Relaxed structures from a DFT study of the Pd3Si-terminated Fe2P-type Pd2Si(0001) / 4 atomic planes of hcp Ru(0001) / Pd3Si-terminated Fe2P-type Pd2Si(0001) junction

They can include metastable forms and reference structures, such as a clean host or a free molecule. Learned potentials proposed many of the starting structures, and made any amorphous part.

The stack (Pd132Ru76Si63), relaxed in r2SCAN under constraints:
271
Lattice="11.4019 0 0 -5.701 9.8744 0 0 0 46" pbc="T T F"
Si 3.765 0.675 6.5
Pd 9.466 1.387 6.5
Pd 1.531 1.965 6.5
Pd 5.999 1.965 6.5
Si -1.936 3.967 6.5
Pd 3.765 4.679 6.5
Pd 0.298 5.256 6.5
Pd 7.232 5.256 6.5
Si 3.765 7.258 6.5
Pd -1.936 7.97 6.5
Pd 1.531 8.548 6.5
Pd 5.999 8.548 6.5
Si -0.036 0.675 8.2
Si 7.566 0.675 8.2
Pd 3.765 2.433 8.2
Pd -0.414 3.088 8.2
Pd 7.944 3.088 8.2
Si 1.865 3.967 8.2
Si 5.665 3.967 8.2
Pd -1.936 5.724 8.2
Pd 2.243 6.379 8.2
Pd 5.287 6.379 8.2
Si -3.836 7.258 8.2
Si -0.036 7.258 8.2
Pd 3.765 9.016 8.2
Pd -3.458 9.671 8.2
Pd -0.414 9.671 8.2
Si 3.765 0.675 9.9
Pd 9.466 1.387 9.9
Pd 1.531 1.965 9.9
Pd 5.999 1.965 9.9
Si -1.936 3.967 9.9
Pd 3.765 4.679 9.9
Pd 0.298 5.256 9.9
Pd 7.232 5.256 9.9
Si 3.765 7.258 9.9
Pd -1.936 7.97 9.9
Pd 1.531 8.548 9.9
Pd 5.999 8.548 9.9
Si -0.042 0.663 11.519
Si 7.575 0.652 11.546
Si 1.857 3.99 11.511
Si 5.673 3.981 11.516
Si -0.029 7.267 11.544
Pd 3.781 2.448 11.599
Pd -0.421 3.074 11.596
Pd 7.941 3.052 11.57
Pd -1.914 5.701 11.582
Pd 2.246 6.417 11.642
Pd 5.24 6.393 11.639
Si -3.837 7.249 11.583
Pd 3.749 9.005 11.637
Pd -3.439 9.681 11.611
Pd -0.399 9.689 11.593
Pd 7.246 5.202 13.164
Pd -1.857 7.951 13.23
Si 3.823 0.719 13.305
Pd 9.397 1.442 13.333
Pd 6.009 1.923 13.349
Pd 1.543 1.995 13.271
Si -1.946 3.909 13.311
Pd 3.671 4.667 13.327
Pd 0.284 5.239 13.292
Pd 5.996 8.596 13.274
Si 3.732 7.295 13.422
Pd 1.524 8.601 13.4
Si 1.792 3.925 14.711
Si 5.594 3.924 14.73
Si 0.032 0.726 14.76
Pd 5.411 6.327 14.828
Si -3.764 7.235 14.792
Pd -1.981 5.66 14.903
Pd -3.365 9.666 14.888
Si 7.491 0.777 14.996
Si -0.124 7.249 14.981
Pd 3.823 9.158 15.004
Pd 7.855 3.232 15.09
Pd 2.145 6.367 15.063
Pd -0.497 9.65 15.068
Pd 3.699 2.39 15.161
Pd -0.46 3.096 15.151
Pd -1.824 7.826 16.738
Pd 1.206 1.375 16.829
Pd 9.092 1.483 16.765
Pd 5.975 1.812 16.802
Pd -0.127 5.446 16.839
Pd 7.421 5.623 16.789
Pd 1.61 8.973 16.789
Pd 4.962 4.449 16.918
Pd -4.582 8.295 16.866
Si 3.654 0.403 16.992
Pd 2.238 4.087 16.965
Pd 4.213 7.266 16.962
Si -2.193 3.986 17.081
Si 4.927 9.636 17.195
Si 1.956 6.638 17.407
Ru 4 1.712 18.981
Ru -0.513 1.213 19.14
Ru -0.795 3.783 19.117
Ru 5.78 5.846 19.136
Ru 3.087 9.502 19.137
Ru 1.881 0.118 19.168
Ru 6.396 0.64 19.187
Ru 8.451 2.242 19.217
Ru 6.061 3.253 19.207
Ru 8.168 4.82 19.237
Ru -1.138 6.404 19.213
Ru -3.513 7.377 19.201
Ru 0.968 7.952 19.242
Ru 5.465 8.408 19.248
Ru -1.429 8.954 19.189
Ru 1.584 2.728 19.253
Ru 3.69 4.291 19.29
Ru 1.264 5.289 19.267
Ru 3.403 6.873 19.369
Ru 4.873 0.495 21.272
Ru 9.378 1.007 21.292
Ru 2.491 1.518 21.298
Ru 6.976 2.037 21.301
Ru 0.083 2.572 21.346
Ru 4.586 3.085 21.338
Ru 9.096 3.593 21.324
Ru 6.679 4.643 21.334
Ru -2.62 6.194 21.344
Ru -0.538 7.757 21.335
Ru -2.918 8.795 21.307
Ru 1.585 9.317 21.326
Ru -5.319 9.846 21.29
Ru 2.176 4.112 21.389
Ru -0.239 5.161 21.358
Ru 4.29 5.663 21.391
Ru 1.85 6.71 21.378
Ru 6.388 7.231 21.35
Ru 3.973 8.294 21.372
Ru 1.884 0.122 23.474
Ru 6.379 0.665 23.471
Ru -0.517 1.18 23.454
Ru 3.989 1.688 23.49
Ru 8.477 2.218 23.502
Ru 1.571 2.723 23.496
Ru 6.083 3.243 23.478
Ru -0.823 3.765 23.516
Ru 3.672 4.291 23.52
Ru 8.198 4.812 23.494
Ru 1.272 5.323 23.543
Ru 5.786 5.852 23.521
Ru -1.124 6.386 23.538
Ru 3.386 6.896 23.505
Ru -3.526 7.401 23.51
Ru 0.972 7.936 23.492
Ru 5.489 8.453 23.469
Ru -1.415 8.982 23.491
Ru 3.077 9.506 23.49
Ru 4.908 0.477 25.647
Ru 9.426 1.036 25.595
Ru 2.47 1.531 25.571
Ru 6.983 2.045 25.637
Ru 4.589 3.117 25.633
Ru 9.085 3.586 25.632
Ru 6.714 4.581 25.589
Ru 1.895 6.733 25.587
Ru 4.001 8.272 25.577
Ru -2.904 8.75 25.632
Ru 1.553 9.306 25.608
Ru -5.348 9.836 25.59
Ru 0.073 2.553 25.657
Ru 2.188 4.1 25.677
Ru -0.263 5.162 25.665
Ru 4.243 5.701 25.655
Ru -2.618 6.209 25.67
Ru 6.374 7.27 25.658
Ru -0.515 7.801 25.653
Si 1.78 0.06 27.535
Si 5.89 5.642 27.539
Si 3.042 9.514 27.534
Si 3.961 1.798 27.593
Si 1.195 5.42 27.646
Pd 1.636 2.455 27.942
Pd 8.101 4.73 27.908
Pd 6.452 0.667 28.007
Pd 8.802 2.025 28.033
Pd -1.07 6.6 28.029
Pd 1.374 7.837 27.955
Pd -0.651 3.914 28.109
Pd 4.358 7.374 28.136
Pd -1.688 9.254 28.098
Pd 5.764 3.25 28.174
Pd 3.437 4.682 28.192
Pd -3.957 7.472 28.29
Pd 10.965 0.266 28.394
Pd 3.503 2.361 30.024
Pd 5.879 5.638 29.971
Pd 3.211 9.069 30
Pd -3.809 9.674 30.002
Pd 1.802 6.155 30.056
Si 5.617 8.159 30.053
Si 5.729 1.455 30.246
Pd 7.541 3.041 30.215
Pd -2.367 5.64 30.242
Si -2.007 7.989 30.189
Pd 0.222 8.925 30.187
Si 9.414 1.534 30.345
Pd 0.23 2.328 30.253
Si -0.141 4.717 30.334
Si 3.704 4.774 30.561
Si 1.875 1.455 31.746
Pd 4.109 6.947 31.721
Pd -4.062 7.394 31.722
Si 1.827 8.049 31.722
Pd 11.015 0.02 31.76
Pd 4.029 0.182 31.839
Pd 1.802 4.012 31.844
Si 7.433 4.822 31.783
Pd -0.38 6.731 31.829
Pd 7.533 0.767 31.867
Pd -1.677 3.481 31.939
Pd 5.292 3.474 31.853
Pd 0.299 2.305 33.48
Pd 3.323 2.348 33.521
Pd 7.485 3.032 33.53
Pd -2.419 5.699 33.479
Pd 5.958 5.662 33.503
Pd 1.848 6.312 33.474
Si -1.993 8.08 33.538
Pd 0.3 8.916 33.491
Pd 3.309 8.94 33.52
Pd -3.893 9.602 33.506
Si 5.605 1.457 33.579
Si 9.405 1.479 33.599
Si -0.107 4.772 33.579
Si 3.7 4.76 33.625
Si 5.599 8.078 33.608
Pd 4.034 0.189 35.208
Pd 10.968 0.189 35.208
Pd 7.501 0.767 35.208
Si 1.8 1.479 35.208
Pd -1.667 3.481 35.208
Pd 5.267 3.481 35.208
Pd 1.8 4.059 35.208
Si 7.501 4.771 35.208
Pd -0.434 6.772 35.208
Pd 4.034 6.772 35.208
Pd -3.901 7.35 35.208
Si 1.8 8.062 35.208
Si 5.601 1.479 36.908
Si 9.401 1.479 36.908
Pd 0.278 2.358 36.908
Pd 3.322 2.358 36.908
Pd 7.501 3.013 36.908
Si -0.1 4.771 36.908
Si 3.701 4.771 36.908
Pd -2.379 5.649 36.908
Pd 5.979 5.649 36.908
Pd 1.8 6.305 36.908
Si -2 8.062 36.908
Si 5.601 8.062 36.908
Pd 0.278 8.941 36.908
Pd 3.322 8.941 36.908
Pd -3.901 9.596 36.908
Pd 4.034 0.189 38.608
Pd 10.968 0.189 38.608
Pd 7.501 0.767 38.608
Si 1.8 1.479 38.608
Pd -1.667 3.481 38.608
Pd 5.267 3.481 38.608
Pd 1.8 4.059 38.608
Si 7.501 4.771 38.608
Pd -0.434 6.772 38.608
Pd 4.034 6.772 38.608
Pd -3.901 7.35 38.608
Si 1.8 8.062 38.608

The stack (Pd132Ru76Si63), relaxed in r2SCAN under constraints:
271
Lattice="11.4019 0 0 -5.701 9.8744 0 0 0 46" pbc="T T F"
Si 3.765 0.675 6.5
Pd 9.466 1.387 6.5
Pd 1.531 1.965 6.5
Pd 5.999 1.965 6.5
Si -1.936 3.967 6.5
Pd 3.765 4.679 6.5
Pd 0.298 5.256 6.5
Pd 7.232 5.256 6.5
Si 3.765 7.258 6.5
Pd -1.936 7.97 6.5
Pd 1.531 8.548 6.5
Pd 5.999 8.548 6.5
Si -0.036 0.675 8.2
Si 7.566 0.675 8.2
Pd 3.765 2.433 8.2
Pd -0.414 3.088 8.2
Pd 7.944 3.088 8.2
Si 1.865 3.967 8.2
Si 5.665 3.967 8.2
Pd -1.936 5.724 8.2
Pd 2.243 6.379 8.2
Pd 5.287 6.379 8.2
Si -3.836 7.258 8.2
Si -0.036 7.258 8.2
Pd 3.765 9.016 8.2
Pd -3.458 9.671 8.2
Pd -0.414 9.671 8.2
Si 3.765 0.675 9.9
Pd 9.466 1.387 9.9
Pd 1.531 1.965 9.9
Pd 5.999 1.965 9.9
Si -1.936 3.967 9.9
Pd 3.765 4.679 9.9
Pd 0.298 5.256 9.9
Pd 7.232 5.256 9.9
Si 3.765 7.258 9.9
Pd -1.936 7.97 9.9
Pd 1.531 8.548 9.9
Pd 5.999 8.548 9.9
Si -0.03 0.675 11.528
Si 7.566 0.686 11.481
Si 1.861 3.967 11.505
Si 5.662 3.989 11.528
Si -0.034 7.242 11.501
Pd 3.781 2.414 11.575
Pd -0.435 3.14 11.627
Pd 7.943 3.098 11.588
Pd -1.944 5.718 11.599
Pd 2.256 6.381 11.588
Pd 5.265 6.404 11.618
Si -3.845 7.238 11.566
Pd 3.718 9.009 11.633
Pd -3.421 9.62 11.627
Pd -0.393 9.658 11.602
Pd 1.541 1.964 13.165
Pd 3.732 4.676 13.239
Si 3.83 0.621 13.321
Pd 9.463 1.435 13.265
Pd 5.973 1.97 13.253
Pd 7.239 5.264 13.269
Pd 0.249 5.426 13.344
Pd 5.942 8.591 13.28
Si -2.008 3.992 13.361
Si 3.737 7.272 13.386
Pd -1.779 7.927 13.38
Pd 1.46 8.378 13.383
Si 7.559 0.673 14.548
Si 0.004 0.729 14.766
Si 1.854 3.911 14.763
Pd 3.722 2.398 14.889
Pd -0.364 3.118 14.857
Si 5.534 3.985 14.859
Pd 5.34 6.391 14.914
Si -3.833 7.329 14.915
Pd -3.471 9.68 14.866
Si -0.053 7.162 15.048
Pd 7.764 3.085 15.081
Pd -2.026 5.648 15.105
Pd 2.35 6.252 15.104
Pd 3.76 9.168 15.054
Pd -0.316 9.678 15.133
Pd 0.298 5.177 16.714
Pd -1.889 7.845 16.823
Pd 7.82 0.768 16.919
Pd 5.487 2.192 16.93
Pd 0.504 1.517 16.997
Pd 7.247 6.048 16.999
Pd 1.205 7.946 16.966
Pd 2.453 3.406 17.071
Pd 4.801 4.773 17.093
Pd 4.187 7.475 17.147
Pd -4.774 8.705 17.07
Pd 3.161 0.711 17.205
Pd 9.628 2.983 17.169
Si 10.063 0.014 17.466
Si 7.302 3.632 17.506
Si -1.918 5.38 17.569
Si 2.514 5.796 17.57
Si -0.329 9.673 17.564
Ru 0.114 0.273 19.448
Ru 9.068 1.334 19.434
Ru 4.267 3.384 19.445
Ru 6.348 4.95 19.445
Ru -0.819 8.041 19.448
Ru -3.232 9.093 19.415
Ru 4.544 0.839 19.535
Ru 2.165 1.84 19.485
Ru 6.67 2.31 19.46
Ru -0.218 2.877 19.46
Ru 8.789 3.901 19.538
Ru 1.827 4.399 19.502
Ru -0.499 5.47 19.526
Ru 4.002 6.005 19.493
Ru -2.942 6.559 19.461
Ru 1.549 7.04 19.524
Ru 6.069 7.51 19.453
Ru 3.655 8.572 19.516
Ru 1.318 9.609 19.452
Ru 9.975 0.116 21.571
Ru 3.06 0.615 21.61
Ru 7.581 1.138 21.6
Ru 0.673 1.657 21.603
Ru 5.18 2.187 21.612
Ru 9.686 2.703 21.62
Ru 2.772 3.212 21.603
Ru 7.269 3.745 21.593
Ru 4.87 4.766 21.603
Ru -2.026 5.312 21.621
Ru 2.472 5.809 21.621
Ru 6.968 6.325 21.591
Ru 0.069 6.853 21.648
Ru 4.581 7.382 21.609
Ru -2.318 7.904 21.596
Ru 2.162 8.413 21.61
Ru -4.721 8.922 21.57
Ru -0.226 9.443 21.576
Ru 0.367 4.249 21.661
Ru 9.063 1.324 23.748
Ru 6.683 2.367 23.744
Ru 3.972 6 23.741
Ru 3.672 8.585 23.743
Ru -3.232 9.099 23.743
Ru 1.272 9.618 23.743
Ru 0.082 0.267 23.769
Ru 4.59 0.779 23.764
Ru 2.166 1.828 23.796
Ru -0.212 2.859 23.791
Ru 4.279 3.386 23.751
Ru 8.769 3.925 23.794
Ru 1.876 4.43 23.775
Ru 6.379 4.948 23.805
Ru -0.515 5.47 23.809
Ru -2.914 6.527 23.772
Ru 1.571 7.023 23.786
Ru 6.095 7.553 23.759
Ru -0.854 8.065 23.791
Ru 9.954 0.084 25.791
Ru 2.186 8.408 25.841
Ru -0.218 9.418 25.839
Ru 3.111 0.579 25.869
Ru 7.496 1.115 25.899
Ru 5.181 2.181 25.884
Ru 9.692 2.754 25.865
Ru 2.771 3.209 25.867
Ru 4.8 4.79 25.856
Ru -2.011 5.305 25.871
Ru 2.445 5.834 25.912
Ru 7.017 6.381 25.887
Ru 0.069 6.838 25.933
Ru 4.581 7.417 25.854
Ru -4.742 8.957 25.898
Ru 0.671 1.651 25.988
Ru 7.279 3.748 25.961
Ru 0.392 4.227 25.988
Ru -2.374 7.92 26.428
Si 8.889 1.486 27.756
Si 3.783 2.052 27.845
Si 6.019 4.992 27.802
Pd 10.802 0.175 28.187
Pd 3.908 6.297 28.175
Si -1.04 7.044 28.192
Pd 2.071 0.222 28.305
Pd 6.533 2.304 28.311
Pd 1.659 3.025 28.27
Pd -3.076 5.445 28.329
Pd 1.083 5.825 28.347
Pd 6.394 7.516 28.281
Pd 2.316 9.106 28.447
Pd -0.885 9.689 28.381
Pd -1.096 3.292 28.465
Pd -2.693 7.966 30.047
Si 6.435 0.484 30.125
Pd 8.682 1.48 30.121
Pd 4.455 2.024 30.146
Pd 3.045 4.595 30.132
Pd 6.127 4.686 30.131
Si 2.591 7.012 30.091
Pd 0.354 7.921 30.089
Si 8.436 3.87 30.224
Pd -1.068 5.45 30.194
Pd 4.499 8.465 30.213
Pd 0.428 1.461 30.297
Si 0.752 3.888 30.333
Si 2.636 0.483 30.588
Si 6.445 7.064 30.587
Si 10.2 0.481 31.755
Pd 6.739 2.462 31.832
Si 4.539 3.794 31.822
Pd 2.231 9.174 31.795
Pd -1.063 9.653 31.843
Pd -1.212 3.135 31.856
Pd -3.328 5.782 31.883
Pd 1.166 5.88 31.885
Pd 4.474 6.306 31.894
Si -1.133 7.151 31.85
Pd -4.653 9.068 31.892
Pd 2.323 2.564 31.951
Pd 0.335 1.378 33.527
Pd 8.75 1.38 33.535
Pd 6.082 4.661 33.536
Pd 4.517 8.63 33.525
Si 6.473 0.522 33.604
Pd 4.558 2.04 33.558
Si 0.744 3.801 33.61
Si 8.364 3.791 33.607
Pd 3.035 4.67 33.61
Pd -1.126 5.358 33.554
Si 2.643 7.094 33.614
Si 6.43 7.081 33.638
Pd -2.674 7.984 33.556
Pd 0.374 7.982 33.582
Si 2.641 0.524 33.657
Si 10.252 0.509 35.258
Pd 2.317 2.511 35.258
Pd 6.785 2.511 35.258
Pd -1.15 3.089 35.258
Si 4.551 3.801 35.258
Pd 1.084 5.802 35.258
Pd 8.018 5.802 35.258
Pd 4.551 6.38 35.258
Si -1.15 7.092 35.258
Pd -4.617 9.094 35.258
Pd 2.317 9.094 35.258
Pd -1.15 9.672 35.258
Si 2.651 0.509 36.958
Si 6.451 0.509 36.958
Pd 0.372 1.388 36.958
Pd 8.73 1.388 36.958
Pd 4.551 2.043 36.958
Si 0.75 3.801 36.958
Si 8.352 3.801 36.958
Pd 3.029 4.679 36.958
Pd 6.073 4.679 36.958
Pd -1.15 5.334 36.958
Si 2.651 7.092 36.958
Si 6.451 7.092 36.958
Pd -2.672 7.971 36.958
Pd 0.372 7.971 36.958
Pd 4.551 8.626 36.958
Si 10.252 0.509 38.659
Pd 2.317 2.511 38.659
Pd 6.785 2.511 38.659
Pd -1.15 3.089 38.659
Si 4.551 3.801 38.659
Pd 1.084 5.802 38.659
Pd 8.018 5.802 38.659
Pd 4.551 6.38 38.659
Si -1.15 7.092 38.659
Pd -4.617 9.094 38.659
Pd 2.317 9.094 38.659
Pd -1.15 9.672 38.659

The stack (Pd132Ru76Si63), relaxed in r2SCAN under constraints:
271
Lattice="11.4019 0 0 -5.701 9.8744 0 0 0 46" pbc="T T F"
Si 3.765 0.675 6.5
Pd 9.466 1.387 6.5
Pd 1.531 1.965 6.5
Pd 5.999 1.965 6.5
Si -1.936 3.967 6.5
Pd 3.765 4.679 6.5
Pd 0.298 5.256 6.5
Pd 7.232 5.256 6.5
Si 3.765 7.258 6.5
Pd -1.936 7.97 6.5
Pd 1.531 8.548 6.5
Pd 5.999 8.548 6.5
Si -0.036 0.675 8.2
Si 7.566 0.675 8.2
Pd 3.765 2.433 8.2
Pd -0.414 3.088 8.2
Pd 7.944 3.088 8.2
Si 1.865 3.967 8.2
Si 5.665 3.967 8.2
Pd -1.936 5.724 8.2
Pd 2.243 6.379 8.2
Pd 5.287 6.379 8.2
Si -3.836 7.258 8.2
Si -0.036 7.258 8.2
Pd 3.765 9.016 8.2
Pd -3.458 9.671 8.2
Pd -0.414 9.671 8.2
Si 3.765 0.675 9.9
Pd 9.466 1.387 9.9
Pd 1.531 1.965 9.9
Pd 5.999 1.965 9.9
Si -1.936 3.967 9.9
Pd 3.765 4.679 9.9
Pd 0.298 5.256 9.9
Pd 7.232 5.256 9.9
Si 3.765 7.258 9.9
Pd -1.936 7.97 9.9
Pd 1.531 8.548 9.9
Pd 5.999 8.548 9.9
Si -0.05 0.662 11.536
Si 7.566 0.698 11.533
Si 1.869 3.948 11.478
Si -3.822 7.246 11.543
Si -0.037 7.238 11.518
Pd 3.827 2.471 11.614
Pd -0.454 3.065 11.622
Pd 7.954 3.121 11.637
Si 5.697 3.991 11.552
Pd -1.951 5.662 11.643
Pd 2.256 6.348 11.627
Pd 5.283 6.389 11.55
Pd 3.744 9.011 11.609
Pd -3.45 9.694 11.59
Pd -0.407 9.67 11.572
Pd 1.61 2.029 13.202
Pd -1.915 7.962 13.162
Pd 5.993 8.478 13.198
Si 3.829 0.733 13.32
Pd 6.078 1.814 13.309
Pd 0.325 5.165 13.301
Pd 1.546 8.514 13.292
Pd 9.366 1.38 13.35
Si -1.959 3.933 13.427
Pd 3.99 4.779 13.386
Pd 7.101 5.222 13.394
Si 3.773 7.226 13.354
Si 1.979 4.018 14.623
Si -0.005 7.16 14.605
Si -0.031 0.592 14.669
Pd -3.478 9.659 14.764
Pd -1.964 5.805 14.916
Si -3.835 7.284 14.867
Si 7.523 0.609 14.952
Pd 3.824 2.555 14.99
Pd -0.281 2.941 14.987
Pd 7.836 3.062 15.042
Pd 3.769 8.959 14.99
Pd -0.478 9.505 15.014
Si 5.666 4.139 15.209
Pd 2.243 6.379 15.207
Pd 5.308 6.634 15.205
Pd 9.406 1.264 16.746
Pd 5.864 1.758 16.715
Pd 7.271 5.365 16.786
Pd 5.953 9.154 16.798
Pd 1.578 3.786 16.907
Pd 4.135 4.874 16.912
Pd -0.262 6.99 16.928
Pd -2.848 8.015 16.924
Pd 1.727 8.954 16.856
Pd 2.732 1.117 17.019
Pd -1.466 4.239 17.033
Si 3.913 7.547 17.142
Si 0.326 1.787 17.244
Si -0.898 9.517 17.345
Si 7.822 3.01 17.397
Ru 6.487 0.087 19.23
Ru 10.937 0.575 19.221
Ru 5.844 5.263 19.228
Ru 3.449 6.287 19.208
Ru 5.57 7.861 19.229
Ru 3.154 8.935 19.188
Ru -3.747 9.416 19.223
Ru 4.084 1.149 19.293
Ru 8.558 1.635 19.323
Ru 1.687 2.166 19.292
Ru 6.151 2.68 19.291
Ru -0.725 3.201 19.308
Ru 3.743 3.696 19.285
Ru 8.285 4.293 19.308
Ru 1.359 4.784 19.347
Ru -1.023 5.765 19.294
Ru -3.459 6.811 19.282
Ru 1.075 7.342 19.286
Ru -1.355 8.316 19.296
Ru 9.464 0.415 21.422
Ru 2.565 0.931 21.402
Ru 7.056 1.472 21.388
Ru 0.167 1.959 21.393
Ru 4.659 2.504 21.417
Ru 9.166 3.019 21.407
Ru 2.255 3.54 21.41
Ru 6.746 4.081 21.387
Ru -0.14 4.58 21.416
Ru 4.352 5.099 21.387
Ru -2.524 5.639 21.423
Ru 1.963 6.154 21.407
Ru 6.451 6.653 21.356
Ru -0.416 7.177 21.431
Ru 4.065 7.695 21.351
Ru -2.848 8.223 21.386
Ru 1.674 8.738 21.374
Ru -5.239 9.251 21.364
Ru -0.733 9.771 21.385
Ru 6.476 0.075 23.545
Ru 6.163 2.675 23.547
Ru 3.764 3.712 23.547
Ru 8.254 4.24 23.534
Ru -3.436 6.827 23.535
Ru 5.556 7.876 23.538
Ru 3.161 8.901 23.55
Ru 10.972 0.599 23.564
Ru 4.077 1.108 23.564
Ru 8.561 1.63 23.57
Ru 1.661 2.153 23.56
Ru -0.73 3.186 23.565
Ru 1.373 4.759 23.591
Ru 5.851 5.289 23.557
Ru -1.031 5.793 23.594
Ru 3.464 6.327 23.577
Ru 1.066 7.347 23.587
Ru -1.34 8.39 23.562
Ru -3.743 9.421 23.572
Ru 9.139 3.059 25.639
Ru 6.761 4.062 25.638
Ru 9.479 0.398 25.671
Ru 2.546 0.949 25.686
Ru 7.028 1.47 25.687
Ru 0.17 1.993 25.741
Ru 4.68 2.548 25.677
Ru 2.265 3.527 25.691
Ru -0.126 4.541 25.698
Ru 4.311 5.08 25.701
Ru -2.549 5.599 25.685
Ru 1.971 6.136 25.732
Ru 6.493 6.704 25.671
Ru 4.063 7.729 25.702
Ru -2.822 8.182 25.687
Ru 1.644 8.726 25.666
Ru -5.275 9.247 25.705
Ru -0.681 9.767 25.683
Ru -0.44 7.215 25.755
Si 4.131 1.177 27.6
Si 8.629 1.624 27.615
Si 5.802 5.453 27.585
Si -0.929 5.728 27.72
Si -3.756 9.346 27.666
Pd -1.059 3.287 28.018
Pd 1.371 4.528 28.039
Pd 3.566 6.348 27.981
Pd -1.459 8.648 28.018
Pd 10.915 0.598 28.077
Pd 2.871 9.091 28.057
Pd 1.912 1.887 28.194
Pd -3.182 6.462 28.232
Pd 0.92 7.203 28.192
Pd 5.853 7.857 28.211
Pd 4.298 3.601 28.303
Pd 7.404 3.773 28.272
Pd 6.386 0.96 28.444
Pd 5.738 5.482 30.03
Pd 4.047 1.44 30.059
Pd 8.44 2.017 30.08
Si 6.034 2.953 30.109
Pd -1.606 4.956 30.113
Pd -3.29 8.751 30.1
Pd 0.005 2.171 30.285
Si 2.235 3.111 30.29
Pd 2.581 5.456 30.294
Pd 4.075 8.051 30.269
Pd -0.019 8.783 30.304
Si -5.519 9.641 30.31
Si 0.344 6.391 30.399
Si 2.206 9.557 30.373
Si -3.489 6.345 30.613
Pd 6.319 1.208 31.818
Si -1.608 3.064 31.788
Pd 4.289 3.716 31.785
Pd 7.513 4.165 31.776
Si 4.186 6.277 31.841
Si -1.647 9.656 31.808
Pd 9.79 0.442 31.941
Pd 1.91 1.056 31.914
Pd 0.589 4.388 31.887
Pd -1.585 7.097 31.905
Pd 6.323 7.634 31.918
Pd 1.893 7.621 31.99
Pd -0.077 2.19 33.548
Pd -1.628 4.797 33.54
Pd 2.637 5.403 33.536
Pd -0.074 8.798 33.542
Pd 4.125 1.504 33.571
Pd 8.317 2.166 33.578
Si 2.218 3.022 33.602
Pd 5.668 5.443 33.566
Si 0.329 6.335 33.644
Pd 4.134 8.063 33.594
Pd -3.101 8.756 33.581
Si -5.386 9.646 33.639
Si 6.029 3.028 33.667
Si -3.48 6.346 33.686
Si 2.22 9.624 33.652
Pd 9.825 0.461 35.267
Pd 1.89 1.039 35.267
Pd 6.358 1.039 35.267
Si -1.577 3.041 35.267
Pd 4.124 3.753 35.267
Pd 0.657 4.331 35.267
Pd 7.591 4.331 35.267
Si 4.124 6.333 35.267
Pd -1.577 7.044 35.267
Pd 1.89 7.622 35.267
Pd 6.358 7.622 35.267
Si -1.577 9.624 35.267
Pd 4.124 1.507 36.967
Pd -0.055 2.162 36.967
Pd 8.303 2.162 36.967
Si 2.224 3.041 36.967
Si 6.024 3.041 36.967
Pd -1.577 4.799 36.967
Pd 2.602 5.454 36.967
Pd 5.646 5.454 36.967
Si -3.477 6.333 36.967
Si 0.324 6.333 36.967
Pd 4.124 8.09 36.967
Pd -3.099 8.745 36.967
Pd -0.055 8.745 36.967
Si -5.377 9.624 36.967
Si 2.224 9.624 36.967
Pd 9.825 0.461 38.668
Pd 1.89 1.039 38.668
Pd 6.358 1.039 38.668
Si -1.577 3.041 38.668
Pd 4.124 3.753 38.668
Pd 0.657 4.331 38.668
Pd 7.591 4.331 38.668
Si 4.124 6.333 38.668
Pd -1.577 7.044 38.668
Pd 1.89 7.622 38.668
Pd 6.358 7.622 38.668
Si -1.577 9.624 38.668
